Relaxed point defects in Sc2GeTe4 (C2/m)

Each is one defect in a periodic cell, named by the atoms that it adds and removes. Nearby atoms may have rearranged, and its site needn't be the most stable one. Unless it was free, the lattice is the bulk crystal's, which may come from another functional.

Te in place of one Sc atom (Ge8Sc15Te33, charge -1), loosely relaxed in r2SCAN:
56
Lattice="1.261 8.3251 -7.0892 1.261 -8.3251 -7.0892 -14.2017 0 0.0054" pbc="T T T"
Te -6.515 0.01 -13.339
Sc -1.38 0.005 -12.374
Sc -8.504 1.954 -12.258
Sc -8.493 -1.929 -12.235
Te -10.633 0.013 -11.657
Te -3.217 -2.081 -11.538
Te -3.219 2.084 -11.531
Te -8.364 -0.016 -9.79
Te -7.015 2.518 -9.759
Te -0.168 -4.165 -9.683
Te -6.993 -2.557 -9.748
Te -0.181 0.005 -9.683
Te -0.167 4.178 -9.677
Sc -1.99 -2.089 -8.875
Sc -1.986 2.098 -8.875
Sc -9.133 4.261 -8.856
Sc -2.008 6.245 -8.855
Sc -2.006 -6.231 -8.849
Sc -9.127 -4.264 -8.848
Te -11.01 -6.287 -7.874
Te -3.919 -4.166 -7.883
Te -11.005 -2.12 -7.9
Te -3.976 0.002 -7.94
Te -11.009 2.122 -7.898
Te -3.924 4.171 -7.891
Te -11.003 6.287 -7.859
Ge -5.855 -6.186 -7.065
Ge -12.828 -4.028 -7.066
Ge -12.865 -0.001 -7.132
Ge -5.856 6.202 -7.072
Ge -12.823 4.032 -7.048
Ge -5.955 -2.01 -6.937
Ge -5.959 2.039 -6.907
Te -0.743 -6.262 -6.239
Te -7.835 -4.177 -6.235
Te -0.694 -2.08 -6.247
Te -0.695 2.086 -6.248
Te -7.833 4.183 -6.241
Te -0.744 6.272 -6.238
Te -7.74 0.007 -6.063
Sc -2.615 -4.197 -5.255
Sc -9.753 -2.075 -5.278
Sc -2.643 -0.001 -5.344
Sc -9.754 2.079 -5.276
Sc -2.62 4.199 -5.263
Te -4.444 -2.081 -4.466
Te -4.446 2.08 -4.465
Te -11.562 -4.174 -4.441
Te -11.583 0 -4.443
Te -11.552 4.186 -4.431
Te -8.483 -2.049 -2.606
Te -1.453 0.008 -2.648
Te -8.477 2.035 -2.604
Sc -10.339 -0.001 -1.777
Te -5.214 0.006 -0.824
Ge -0.098 -0.006 -0.123

Te in place of one Sc atom (Ge8Sc15Te33, charge -3), relaxed in r2SCAN:
56
Lattice="1.261 8.3251 -7.0892 1.261 -8.3251 -7.0892 -14.2017 0 0.0054" pbc="T T T"
Te -6.566 0.043 -13.244
Sc -1.359 0 -12.392
Sc -8.59 2.102 -12.325
Sc -8.502 -1.959 -12.15
Te -10.566 0.159 -11.683
Te -3.174 -2.062 -11.544
Te -3.207 2.076 -11.515
Te -6.433 -2.734 -9.949
Te -7.13 2.391 -9.85
Te -0.158 -4.156 -9.675
Te -0.169 0.014 -9.674
Te -0.151 4.185 -9.661
Te -8.5 -1.018 -9.502
Sc -8.928 -3.881 -8.97
Sc -1.987 -2.079 -8.87
Sc -1.991 2.099 -8.863
Sc -9.058 4.208 -8.9
Te -3.937 0.018 -7.962
Te -10.997 -6.142 -7.925
Te -11.003 2.102 -7.891
Te -3.92 4.2 -7.902
Te -3.872 -4.198 -7.836
Te -11.192 -2.154 -7.815
Te -10.999 6.261 -7.843
Ge -6.139 1.997 -7.284
Ge -12.885 -8.156 -7.065
Ge -5.912 -6.229 -7.096
Ge -12.864 0.042 -7.105
Ge -12.786 4.085 -7.076
Ge -5.88 6.192 -7.122
Ge 1.242 -4.034 -6.987
Ge -5.882 -2.073 -6.947
Te -0.774 -6.272 -6.258
Te -7.833 -4.073 -6.26
Te -7.819 4.135 -6.288
Te -0.729 6.294 -6.257
Te -0.759 -2.059 -6.221
Te -0.723 2.108 -6.233
Te -7.707 0.009 -5.974
Sc -9.767 -2.015 -5.27
Sc -2.711 0.058 -5.288
Sc -9.715 2.054 -5.267
Sc -2.606 4.209 -5.27
Sc -2.604 -4.204 -5.215
Te -4.487 2.149 -4.468
Te -11.617 -4.093 -4.413
Te -4.473 -2.102 -4.447
Te -11.588 0.036 -4.414
Te -11.541 4.158 -4.422
Te -1.475 -0.014 -2.713
Te -8.532 -1.98 -2.574
Te -8.558 2.052 -2.545
Sc -3.257 2.064 -1.854
Sc -3.263 -2.059 -1.768
Sc -10.396 0.033 -1.689
Te -5.237 0.018 -0.83

Te in place of one Sc atom (Ge8Sc15Te33, charge -5), relaxed in r2SCAN:
56
Lattice="1.261 8.3251 -7.0892 1.261 -8.3251 -7.0892 -14.2017 0 0.0054" pbc="T T T"
Te -6.543 0.003 -13.213
Sc -1.339 0.003 -12.418
Sc -8.611 -1.806 -11.879
Sc -8.617 1.789 -11.87
Te -10.857 -0.007 -11.687
Te -3.182 -2.06 -11.532
Te -3.179 2.067 -11.529
Te -6.713 -2.896 -9.975
Te -6.72 2.888 -9.975
Te -0.133 -4.16 -9.676
Te -8.411 -0.009 -9.684
Te -0.155 0.005 -9.692
Te -0.129 4.171 -9.673
Sc -8.964 -4.239 -8.904
Sc -1.987 -2.077 -8.86
Sc -1.982 2.086 -8.859
Sc -8.971 4.244 -8.908
Te -3.906 0.007 -8.024
Te -3.895 -4.178 -7.862
Te -11.009 -2.134 -7.876
Te -11.008 2.14 -7.879
Te -3.894 4.184 -7.866
Te -10.948 -6.206 -7.715
Te -10.95 6.21 -7.722
Ge -6.148 -2.069 -7.398
Ge -6.151 2.07 -7.397
Ge -12.759 0.003 -7.168
Ge -5.924 -6.204 -7.054
Ge -5.924 6.206 -7.059
Ge -12.817 -4.023 -7.01
Ge -12.812 4.027 -7.008
Te -0.77 -6.263 -6.304
Te -7.792 -4.065 -6.259
Te -7.798 4.081 -6.263
Te -0.77 6.271 -6.305
Te -0.722 -2.072 -6.233
Te -0.723 2.082 -6.231
Te -7.774 0.009 -5.967
Sc -9.746 -2.006 -5.25
Sc -2.75 0.005 -5.329
Sc -2.598 -4.187 -5.244
Sc -9.745 2.012 -5.25
Sc -2.6 4.197 -5.247
Te -4.487 -2.134 -4.485
Te -4.488 2.141 -4.486
Te -11.567 -4.143 -4.369
Te -11.629 0.002 -4.392
Te -11.568 4.139 -4.361
Te -1.505 0.004 -2.782
Te -8.521 -1.88 -2.557
Te -8.517 1.887 -2.555
Sc -3.279 -2.068 -1.874
Sc -3.28 2.074 -1.875
Sc -10.438 0.006 -1.615
Te -5.229 0.003 -0.837
Ge 0.007 0.003 -0.035

Te in place of one Sc atom (Ge8Sc15Te33, charge -2, atomic moments summing to 0.6 μB), loosely relaxed in r2SCAN:
56
Lattice="1.261 8.3251 -7.0892 1.261 -8.3251 -7.0892 -14.2017 0 0.0054" pbc="T T T"
Ge 2.456 0.012 -14.123
Te -6.527 0.01 -13.341
Sc -1.379 0.003 -12.4
Sc -8.536 1.924 -12.179
Sc -8.521 -1.885 -12.132
Te -10.643 0.027 -11.634
Te -3.217 -2.069 -11.547
Te -3.217 2.073 -11.544
Te -6.938 -2.715 -9.796
Te -6.997 2.632 -9.796
Te -0.174 -4.163 -9.693
Te -8.001 -0.075 -9.691
Te -0.187 0.006 -9.702
Te -0.173 4.173 -9.688
Sc -9.136 -4.267 -8.854
Sc -1.999 -2.079 -8.879
Sc -1.998 2.089 -8.877
Sc -9.142 4.269 -8.858
Te -3.972 0.004 -7.968
Te -3.904 -4.18 -7.879
Te -11 -2.102 -7.91
Te -11.004 2.108 -7.909
Te -3.915 4.181 -7.89
Te -11.003 -6.274 -7.84
Te -10.991 6.285 -7.81
Ge -5.875 -6.192 -7.073
Ge -12.824 -4.011 -7.065
Ge -12.868 0.003 -7.133
Ge -12.817 4.025 -7.057
Ge -5.876 6.199 -7.082
Ge -5.979 -2.053 -6.968
Ge -5.999 2.067 -6.969
Te -0.766 -6.259 -6.272
Te -0.707 -2.08 -6.254
Te -0.708 2.088 -6.254
Te -7.838 4.17 -6.252
Te -0.76 6.273 -6.269
Te -7.838 -4.159 -6.246
Te -7.71 0.005 -5.951
Sc -2.616 -4.204 -5.255
Sc -9.753 -2.05 -5.284
Sc -2.681 0.005 -5.331
Sc -9.749 2.06 -5.285
Sc -2.62 4.21 -5.263
Te -4.472 -2.106 -4.489
Te -11.601 0.006 -4.451
Te -4.475 2.111 -4.49
Te -11.573 -4.152 -4.443
Te -11.561 4.176 -4.432
Te -1.482 0.002 -2.716
Te -8.504 -2.014 -2.6
Te -8.495 2.013 -2.6
Sc -3.269 -2.062 -1.812
Sc -10.379 0.003 -1.753
Sc -3.267 2.068 -1.818
Te -5.231 0.003 -0.845

Te in place of one Ge atom (Ge7Sc16Te33, charge +2), relaxed in r2SCAN:
56
Lattice="1.261 8.3251 -7.0892 1.261 -8.3251 -7.0892 -14.2017 0 0.0054" pbc="T T T"
Te -6.501 -0.002 -13.353
Sc -1.409 -0.004 -12.34
Te -3.2 -2.114 -11.555
Te -10.243 -0.004 -11.565
Te -3.201 2.104 -11.557
Te -0.118 -4.183 -9.718
Te -7.211 -2.026 -9.716
Te -0.11 0.002 -9.731
Te -7.211 2.031 -9.715
Te -0.119 4.187 -9.717
Sc -9.007 -4.091 -8.94
Sc -1.93 -2.093 -8.922
Sc -1.933 2.091 -8.921
Sc -9.007 4.095 -8.936
Sc -2.002 6.215 -8.882
Sc -9.047 0.002 -8.792
Te -3.905 -0.002 -7.976
Te -10.995 -6.243 -7.938
Te -3.892 -4.151 -7.902
Te -11.001 -2.083 -7.926
Te -11.002 2.08 -7.924
Te -3.892 4.146 -7.903
Te -10.995 6.236 -7.937
Te 1.261 -8.323 -7.089
Ge -5.84 -6.253 -7.09
Ge -12.938 -4.117 -7.084
Ge -5.84 -2.057 -7.087
Ge -12.938 -0.004 -7.083
Ge -5.834 2.057 -7.088
Ge 1.258 4.112 -7.096
Ge -5.839 6.252 -7.09
Te -7.784 -4.152 -6.277
Te -0.674 -2.085 -6.254
Te -0.674 2.079 -6.253
Te -7.782 4.148 -6.274
Te -0.682 -6.239 -6.239
Te -7.77 -0.001 -6.2
Te -0.681 6.237 -6.237
Sc -2.629 -0.004 -5.384
Sc -9.674 -6.218 -5.292
Sc -9.742 -2.095 -5.26
Sc -9.745 2.089 -5.257
Sc -9.675 6.211 -5.294
Sc -2.671 -4.096 -5.239
Sc -2.668 4.091 -5.24
Te -11.554 -4.19 -4.462
Te -4.464 -2.033 -4.462
Te -4.463 2.024 -4.462
Te -11.555 4.18 -4.461
Te -11.567 -0.008 -4.449
Te -8.475 -2.108 -2.625
Te -1.433 0 -2.613
Te -8.481 2.111 -2.623
Sc -10.268 -0.004 -1.837
Sc -3.26 2.11 -1.795
Te -5.174 -0.001 -0.826

Te in place of one Ge atom (Ge7Sc16Te33, charge +1, atomic moments summing to 0.7 μB), relaxed in r2SCAN:
56
Lattice="1.261 8.3251 -7.0892 1.261 -8.3251 -7.0892 -14.2017 0 0.0054" pbc="T T T"
Te -6.494 -0.018 -13.361
Sc -8.421 2.093 -12.382
Sc -1.405 0.058 -12.341
Te -3.182 -2.084 -11.56
Te -10.219 -0.054 -11.593
Te -3.252 2.111 -11.526
Te -0.129 -4.163 -9.705
Te -7.218 -2.048 -9.721
Te -0.1 0.021 -9.73
Te -7.17 1.979 -9.739
Te -0.136 4.204 -9.717
Sc -9.023 -4.113 -8.932
Sc -1.933 -2.06 -8.91
Sc -1.933 2.096 -8.902
Sc -8.945 4.076 -8.923
Sc -2.027 -6.156 -8.847
Sc -9.059 -0.004 -8.823
Te -3.886 -0.005 -7.959
Te -10.843 6.074 -7.988
Te -11 -6.254 -7.938
Te -3.956 -4.111 -7.938
Te -11.009 -2.094 -7.928
Te -10.993 2.062 -7.932
Te -3.893 4.146 -7.905
Ge -5.842 -6.279 -7.088
Ge 1.23 -4.168 -7.057
Ge -5.854 -2.073 -7.1
Ge -12.938 -0.001 -7.088
Ge -5.824 2.069 -7.079
Ge -12.902 4.165 -7.117
Ge -5.835 6.274 -7.089
Te -7.784 -4.149 -6.273
Te -0.832 -6.078 -6.189
Te -0.68 -2.065 -6.244
Te -7.79 0.003 -6.22
Te -0.666 2.089 -6.249
Te -7.722 4.107 -6.24
Te -0.674 6.254 -6.246
Sc -2.618 -0.001 -5.357
Sc -2.731 -4.078 -5.253
Sc -9.741 -2.099 -5.276
Sc -9.743 2.056 -5.266
Sc -9.649 6.155 -5.329
Sc -2.654 4.108 -5.245
Te -11.536 -4.207 -4.461
Te -4.459 2.043 -4.455
Te -11.545 4.161 -4.473
Te -4.508 -1.981 -4.438
Te -11.571 -0.027 -4.446
Te -8.424 -2.114 -2.653
Te -1.46 0.05 -2.584
Te -8.496 2.081 -2.616
Sc -3.257 -2.099 -1.8
Sc -10.271 -0.06 -1.837
Te -5.184 0.016 -0.817
Te -14.199 -0.002 0

Sc in place of one Te atom (Ge8Sc17Te31, charge +1), loosely relaxed in r2SCAN:
56
Lattice="1.261 8.3251 -7.0892 1.261 -8.3251 -7.0892 -14.2017 0 0.0054" pbc="T T T"
Ge -6.62 0.15 -13.362
Sc -1.362 0.029 -12.449
Te -10.098 0.02 -11.694
Te -3.265 -2.037 -11.613
Te -3.272 2.087 -11.639
Sc -5.224 0.07 -10.822
Te -0.16 -4.136 -9.783
Te -7.13 -2.031 -9.805
Te -0.127 0.038 -9.79
Te -7.14 2.109 -9.786
Te -0.132 4.219 -9.804
Sc -9.016 -4.223 -8.969
Sc -1.953 2.141 -8.971
Sc -9.064 4.23 -9
Sc -1.962 -2.06 -8.929
Sc -9.041 0.036 -8.932
Te -10.976 -2.04 -8.053
Te -3.941 0.039 -8.051
Te -10.995 -6.178 -8.02
Te -3.869 -4.116 -7.983
Te -10.943 2.114 -7.999
Te -3.856 4.179 -7.97
Te -10.92 6.286 -7.975
Ge 1.269 -4.152 -7.214
Ge -12.875 -0.014 -7.166
Ge 1.224 4.134 -7.204
Ge -6.189 6.694 -7.13
Ge -5.777 -2.208 -7.034
Ge -5.789 2.258 -7.03
Te -0.661 -6.216 -6.287
Te -7.776 -4.085 -6.333
Te -0.674 -2.031 -6.304
Te -7.771 0.04 -6.317
Te -0.669 2.103 -6.312
Te -7.743 4.243 -6.349
Te -0.646 6.267 -6.271
Sc -9.613 -6.128 -5.438
Sc -2.629 -4.101 -5.383
Sc -9.715 -2.041 -5.383
Sc -2.605 4.141 -5.364
Sc -2.584 0.024 -5.312
Sc -9.689 2.044 -5.275
Sc -9.712 6.148 -5.343
Te -11.532 -4.143 -4.545
Te -4.444 -2.044 -4.529
Te -11.573 0.03 -4.513
Te -4.442 2.092 -4.53
Te -11.545 4.17 -4.526
Te -8.461 -2.054 -2.711
Te -1.408 0.04 -2.67
Te -8.43 2.093 -2.651
Sc -10.264 0.048 -1.852
Sc -3.254 -2.028 -1.79
Sc -3.263 2.101 -1.801
Te -5.138 0.026 -0.884
Ge -0.017 0.018 -0.062

Sc in place of one Te atom (Ge8Sc17Te31, charge +3), loosely relaxed in r2SCAN:
56
Lattice="1.261 8.3251 -7.0892 1.261 -8.3251 -7.0892 -14.2017 0 0.0054" pbc="T T T"
Ge -10.964 -0.119 -13.432
Te -6.512 0.038 -13.316
Sc -1.38 0.049 -12.427
Te -3.179 -2.048 -11.586
Te -3.195 2.097 -11.582
Sc 1.748 -2.201 -10.644
Te -0.08 -4.164 -9.753
Te 0.002 0.016 -9.784
Te -0.095 4.205 -9.783
Te -7.337 -1.989 -9.749
Te -7.287 2.083 -9.742
Sc -1.945 2.172 -8.954
Sc -9.083 -4.142 -8.896
Sc -1.96 -2.037 -8.928
Sc -9.058 4.193 -8.867
Sc -9.023 0.073 -8.74
Te -3.88 -4.129 -8.03
Te -11.043 -2.003 -8.036
Te -3.868 0.047 -8.003
Te -3.866 4.214 -7.991
Te -11.047 6.308 -7.955
Te -11.035 -6.277 -7.856
Te -11.01 2.11 -7.941
Ge 1.209 4.13 -7.271
Ge -5.729 -2.026 -7.206
Ge -5.786 -6.205 -7.141
Ge -5.758 2.122 -7.121
Ge -5.847 6.288 -7.057
Ge 1.2 -4.281 -6.894
Ge 1.223 0.051 -6.922
Te -0.696 -6.23 -6.288
Te -7.776 -4.073 -6.283
Te -0.686 -2.055 -6.302
Te -0.681 2.116 -6.318
Te -7.77 0.042 -6.197
Te -7.795 4.2 -6.231
Te -0.586 6.314 -6.233
Sc -9.578 -6.107 -5.365
Sc -2.614 -4.168 -5.378
Sc -2.647 4.188 -5.356
Sc -9.666 6.278 -5.373
Sc -2.642 0.004 -5.277
Sc -9.729 2.089 -5.279
Sc -9.701 -2.044 -5.219
Te -11.54 -4.184 -4.472
Te -4.481 -2.093 -4.526
Te -11.573 0.03 -4.458
Te -4.457 2.129 -4.493
Te -11.628 4.279 -4.482
Te -1.369 0.021 -2.699
Te -8.505 -2.046 -2.622
Te -8.527 2.127 -2.641
Sc -3.192 -2.008 -1.959
Sc -10.331 0.037 -1.768
Sc -3.201 1.985 -1.848
Te -5.156 0.014 -0.886

Sc in place of one Te atom (Ge8Sc17Te31, charge +5), loosely relaxed in r2SCAN:
56
Lattice="1.261 8.3251 -7.0892 1.261 -8.3251 -7.0892 -14.2017 0 0.0054" pbc="T T T"
Te -6.554 0.041 -13.273
Sc -1.406 0.014 -12.393
Te -3.202 -2.081 -11.569
Te -3.181 2.105 -11.572
Sc 1.673 -2.274 -10.583
Te 0.013 -0.02 -9.775
Te -0.067 4.216 -9.773
Te -0.101 -4.243 -9.736
Te -7.309 -1.933 -9.736
Te -7.296 2.075 -9.733
Sc -1.915 2.173 -8.961
Sc -9.047 -4.083 -8.916
Sc -1.961 -2.078 -8.927
Sc -9.067 4.187 -8.882
Sc -8.973 0.093 -8.595
Te -3.854 0.037 -8.053
Te -3.896 -4.139 -8.005
Te -11.035 -1.986 -8.027
Te -3.889 4.191 -8.001
Te -10.997 2.09 -7.904
Te -10.976 -6.204 -7.84
Te -10.97 6.297 -7.837
Ge 1.275 4.157 -7.274
Ge -5.711 -2.004 -7.165
Ge -5.788 -6.221 -7.116
Ge -5.711 2.076 -7.102
Ge -5.84 6.261 -7.054
Ge -12.962 -4.204 -6.879
Ge -12.968 0.071 -6.912
Te -0.672 -6.235 -6.276
Te -7.723 -4.015 -6.289
Te -0.679 -2.062 -6.296
Te -0.673 2.118 -6.311
Te -7.725 4.104 -6.244
Te -0.634 6.255 -6.209
Te -7.719 0.042 -6.084
Sc -9.479 -5.966 -5.352
Sc -2.619 0.02 -5.398
Sc -2.682 4.154 -5.364
Sc -9.458 6.098 -5.373
Sc -2.634 -4.13 -5.347
Sc -9.697 -2.024 -5.177
Sc -9.743 2.059 -5.22
Te -11.537 -4.173 -4.462
Te -4.445 -2.045 -4.504
Te -4.443 2.073 -4.486
Te -11.599 4.337 -4.477
Te -11.596 0.022 -4.415
Te -1.36 0.017 -2.667
Te -8.489 -2.053 -2.603
Te -8.515 2.145 -2.615
Sc -3.224 -2.079 -1.894
Sc -10.308 0.031 -1.756
Sc -3.281 2.002 -1.792
Te -5.164 -0.012 -0.862
Ge -0.023 0.126 -0.31

Sc in place of one Te atom (Ge8Sc17Te31, charge -1), loosely relaxed in r2SCAN:
56
Lattice="1.261 8.3251 -7.0892 1.261 -8.3251 -7.0892 -14.2017 0 0.0054" pbc="T T T"
Ge -6.58 0.057 -13.312
Sc -1.344 0.039 -12.417
Te -3.23 -2.038 -11.604
Te -10.249 0.035 -11.613
Te -3.214 2.099 -11.586
Sc -5.285 0.041 -10.931
Te -0.152 -4.14 -9.759
Te -7.122 -2.022 -9.785
Te -0.113 0.016 -9.766
Te -7.13 2.086 -9.791
Te -0.111 4.208 -9.777
Sc -8.974 -4.195 -8.979
Sc -9.039 4.219 -8.98
Sc -1.954 -2.061 -8.897
Sc -9.044 0.036 -8.931
Sc -1.934 2.124 -8.944
Te -10.967 -6.214 -8.006
Te -3.853 -4.119 -7.953
Te -10.971 -2.047 -8.023
Te -3.92 0.034 -8.045
Te -10.956 2.11 -7.999
Te -10.971 6.263 -8.02
Te -3.834 4.169 -7.948
Ge -12.902 -8.296 -7.099
Ge -12.876 -4.16 -7.122
Ge -12.829 0.01 -7.096
Ge -12.875 4.227 -7.107
Ge -6.162 6.734 -7.062
Ge -5.841 -2.247 -7.01
Ge -5.791 2.246 -7.034
Te -7.776 4.177 -6.351
Te -0.652 -6.21 -6.282
Te -7.799 -4.088 -6.318
Te -0.646 -2.041 -6.28
Te -7.77 0.04 -6.316
Te -0.647 2.097 -6.289
Te -0.636 6.265 -6.263
Sc -9.581 -6.341 -5.438
Sc -9.692 -2.032 -5.362
Sc -2.564 4.129 -5.351
Sc -9.621 6.346 -5.426
Sc -2.617 -4.107 -5.331
Sc -2.563 0.029 -5.324
Sc -9.7 2.101 -5.28
Te -11.449 -4.204 -4.555
Te -4.43 -2.035 -4.514
Te -11.548 0.023 -4.473
Te -4.43 2.096 -4.529
Te -11.495 4.249 -4.512
Te -8.445 -2.06 -2.684
Te -1.404 0.043 -2.668
Te -8.423 2.122 -2.695
Sc -3.228 -2.041 -1.789
Sc -3.258 2.103 -1.795
Sc -10.161 0.061 -1.734
Te -5.093 0.019 -0.866

Sc in place of one Te atom (Ge8Sc17Te31, charge -3, atomic moments summing to 1.3 μB), loosely relaxed in r2SCAN:
56
Lattice="1.261 8.3251 -7.0892 1.261 -8.3251 -7.0892 -14.2017 0 0.0054" pbc="T T T"
Ge -6.628 0.096 -13.325
Sc -1.382 0.038 -12.414
Te -3.236 -2.068 -11.61
Te -10.278 0.035 -11.624
Te -3.24 2.117 -11.603
Sc -5.271 0.038 -10.949
Te -0.141 -4.155 -9.774
Te -7.126 -2.042 -9.809
Te -0.132 0.02 -9.782
Te -7.115 2.086 -9.803
Te -0.135 4.207 -9.787
Sc -9 -4.163 -9.004
Sc -9.024 0.031 -8.981
Sc -1.966 2.124 -8.955
Sc -9.014 4.168 -9.031
Sc -1.981 -2.056 -8.933
Te -3.942 0.037 -8.067
Te -10.977 -6.214 -8.023
Te -3.863 -4.122 -7.973
Te -10.982 -2.047 -8.042
Te -10.965 2.11 -8.015
Te -3.843 4.166 -7.97
Te -10.975 6.263 -8.038
Ge -12.894 -4.166 -7.163
Ge -12.866 0.016 -7.074
Ge -12.891 4.222 -7.147
Ge -6.255 6.799 -7.053
Ge -5.854 -2.261 -7.011
Ge -5.814 2.28 -7.006
Te -7.804 4.182 -6.363
Te -0.662 -6.209 -6.3
Te -7.827 -4.087 -6.342
Te -0.653 -2.044 -6.293
Te -7.789 0.044 -6.34
Te -0.669 2.098 -6.309
Te -0.649 6.261 -6.289
Sc -9.606 -6.337 -5.42
Sc -2.624 -4.145 -5.353
Sc -9.723 -2.028 -5.369
Sc -2.593 0.026 -5.384
Sc -9.622 6.368 -5.446
Sc -9.719 2.108 -5.302
Sc -2.612 4.194 -5.332
Te -11.498 -4.18 -4.571
Te -4.437 -2.045 -4.534
Te -11.568 0.037 -4.491
Te -4.438 2.091 -4.527
Te -11.511 4.259 -4.543
Te -8.46 -2.07 -2.732
Te -1.42 0.028 -2.698
Te -8.447 2.134 -2.72
Sc -3.26 -2.04 -1.794
Sc -3.26 2.093 -1.813
Sc -10.153 0.062 -1.702
Te -5.105 0.02 -0.882
Ge -14.163 0.02 -0.079

Sc in place of one Te atom (Ge8Sc17Te31, charge +4, atomic moments summing to 0.5 μB), loosely relaxed in r2SCAN:
56
Lattice="1.261 8.3251 -7.0892 1.261 -8.3251 -7.0892 -14.2017 0 0.0054" pbc="T T T"
Ge -11.004 -0.052 -13.477
Te -6.547 0.046 -13.309
Sc -1.394 0.038 -12.422
Te -3.191 -2.057 -11.584
Te -3.2 2.093 -11.582
Sc 1.683 -2.228 -10.628
Te -7.34 -1.963 -9.771
Te -0.003 0.007 -9.78
Te -7.297 2.076 -9.759
Te -0.085 4.205 -9.784
Te -0.097 -4.199 -9.748
Sc -1.938 2.182 -8.956
Sc -9.072 -4.106 -8.916
Sc -1.968 -2.049 -8.925
Sc -9.054 4.175 -8.887
Sc -8.995 0.082 -8.658
Te -3.879 -4.142 -8.021
Te -11.048 -1.992 -8.046
Te -3.858 0.046 -8.007
Te -3.876 4.217 -7.996
Te -11.042 -6.258 -7.872
Te -11.005 2.106 -7.932
Te -11.046 6.325 -7.937
Ge 1.2 4.112 -7.266
Ge -5.706 -2.016 -7.198
Ge -5.776 -6.201 -7.132
Ge -5.721 2.103 -7.119
Ge -5.84 6.277 -7.056
Ge 1.179 -4.246 -6.886
Ge 1.22 0.05 -6.925
Te -0.672 -6.259 -6.289
Te -7.764 -4.044 -6.301
Te -0.686 -2.06 -6.3
Te -0.682 2.122 -6.314
Te -7.777 4.167 -6.247
Te -0.607 6.3 -6.239
Te -7.747 0.045 -6.144
Sc -9.55 -6.027 -5.387
Sc -2.611 -4.178 -5.369
Sc -2.661 4.178 -5.361
Sc -9.574 6.196 -5.408
Sc -2.64 0.003 -5.276
Sc -9.736 2.081 -5.263
Sc -9.705 -2.031 -5.208
Te -11.547 -4.176 -4.472
Te -4.476 -2.1 -4.534
Te -11.584 0.039 -4.452
Te -4.462 2.119 -4.494
Te -11.625 4.326 -4.493
Te -1.362 0.008 -2.699
Te -8.508 -2.052 -2.623
Te -8.53 2.149 -2.641
Sc -3.196 -2.017 -1.963
Sc -10.322 0.041 -1.783
Sc -3.216 1.958 -1.843
Te -5.171 0.002 -0.882

Sc in place of one Te atom (Ge8Sc17Te31, charge -2, atomic moments summing to 0.6 μB), loosely relaxed in r2SCAN:
56
Lattice="1.261 8.3251 -7.0892 1.261 -8.3251 -7.0892 -14.2017 0 0.0054" pbc="T T T"
Ge -6.603 0.066 -13.337
Sc -1.387 0.042 -12.422
Te -3.264 -2.052 -11.616
Te -10.267 0.032 -11.625
Te -3.248 2.118 -11.597
Sc -5.279 0.046 -10.938
Te -0.163 -4.139 -9.775
Te -7.127 -2.034 -9.809
Te -0.132 0.021 -9.784
Te -7.135 2.102 -9.811
Te -0.129 4.209 -9.789
Sc -8.995 -4.158 -9.011
Sc -9.026 0.036 -8.969
Sc -1.962 2.124 -8.965
Sc -9.042 4.189 -9
Sc -1.974 -2.06 -8.924
Te -3.934 0.035 -8.062
Te -10.976 -6.211 -8.017
Te -3.863 -4.119 -7.973
Te -10.98 -2.041 -8.031
Te -10.966 2.11 -8.016
Te -3.852 4.172 -7.971
Te -10.976 6.262 -8.032
Ge -12.89 -4.157 -7.141
Ge -12.865 0.019 -7.102
Ge -12.897 4.223 -7.145
Ge -6.199 6.746 -7.075
Ge -5.854 -2.262 -7.011
Ge -5.804 2.253 -7.031
Te -7.796 4.171 -6.362
Te -0.662 -6.211 -6.3
Te -7.823 -4.087 -6.344
Te -0.667 -2.034 -6.306
Te -7.784 0.043 -6.337
Te -0.671 2.102 -6.31
Te -0.652 6.263 -6.288
Sc -9.596 -6.348 -5.447
Sc -9.704 -2.027 -5.378
Sc -2.599 4.174 -5.363
Sc -9.626 6.356 -5.437
Sc -2.632 -4.146 -5.345
Sc -2.588 0.029 -5.345
Sc -9.723 2.106 -5.298
Te -11.461 -4.2 -4.571
Te -4.444 -2.042 -4.531
Te -11.565 0.024 -4.494
Te -4.442 2.099 -4.538
Te -11.515 4.256 -4.536
Te -8.471 -2.052 -2.699
Te -1.417 0.04 -2.687
Te -8.452 2.129 -2.716
Sc -3.255 -2.038 -1.802
Sc -3.271 2.1 -1.803
Sc -10.182 0.068 -1.746
Te -5.11 0.02 -0.885
Ge -14.171 0.026 -0.046

Sc in place of one Te atom (Ge8Sc17Te31, charge -4, atomic moments summing to 0.6 μB), loosely relaxed in r2SCAN:
56
Lattice="1.261 8.3251 -7.0892 1.261 -8.3251 -7.0892 -14.2017 0 0.0054" pbc="T T T"
Ge -6.629 0.122 -13.322
Sc -1.401 0.037 -12.41
Te -3.249 -2.073 -11.605
Te -10.28 0.03 -11.62
Te -3.256 2.122 -11.598
Sc -5.269 0.039 -10.937
Te -0.136 -4.159 -9.773
Te -7.113 -2.049 -9.818
Te -0.134 0.023 -9.791
Te -7.103 2.094 -9.809
Te -0.134 4.207 -9.786
Sc -8.997 -4.139 -9.013
Sc -9.004 0.028 -8.998
Sc -1.975 2.125 -8.956
Sc -9.008 4.142 -9.037
Sc -1.985 -2.056 -8.937
Te -3.942 0.034 -8.062
Te -10.975 -6.214 -8.02
Te -3.858 -4.124 -7.972
Te -10.979 -2.049 -8.04
Te -10.967 2.105 -8.017
Te -3.844 4.167 -7.967
Te -10.964 6.263 -8.033
Ge -12.894 -4.163 -7.167
Ge -12.89 4.217 -7.153
Ge -12.872 0.017 -7.071
Ge -5.857 -2.276 -7.005
Ge -5.817 2.295 -7.003
Ge -6.276 6.821 -7.034
Te -7.81 4.168 -6.362
Te -0.663 -6.208 -6.299
Te -7.831 -4.093 -6.346
Te -0.657 -2.041 -6.296
Te -7.781 0.038 -6.349
Te -0.671 2.096 -6.312
Te -0.649 6.258 -6.29
Sc -9.613 -6.333 -5.413
Sc -9.714 -2.029 -5.369
Sc -2.596 0.022 -5.381
Sc -9.602 6.38 -5.445
Sc -2.628 -4.168 -5.346
Sc -9.712 2.107 -5.309
Sc -2.618 4.214 -5.323
Te -11.503 -4.175 -4.569
Te -11.503 4.262 -4.552
Te -4.443 -2.049 -4.532
Te -11.565 0.035 -4.497
Te -4.44 2.089 -4.526
Te -8.462 -2.074 -2.734
Te -1.413 0.024 -2.698
Te -8.447 2.135 -2.726
Sc -3.266 -2.036 -1.79
Sc -3.265 2.088 -1.807
Sc -10.147 0.065 -1.697
Te -5.101 0.017 -0.885
Ge -14.158 0.016 -0.085
